Relaxed crystal structures

CdSiN2 (Pna21), relaxed in HSEsol:
{"group": "Pna2_1", "cell": {"a": 5.352, "b": 6.639, "c": 5.212}, "sites": [["Cd", "4a", 0.0773, 0.1239, 0], ["Si", "4a", 0.0636, 0.625, 0.003], ["N", "4a", 0.039, 0.582, 0.3314], ["N", "4a", 0.123, 0.1679, 0.4251]]}
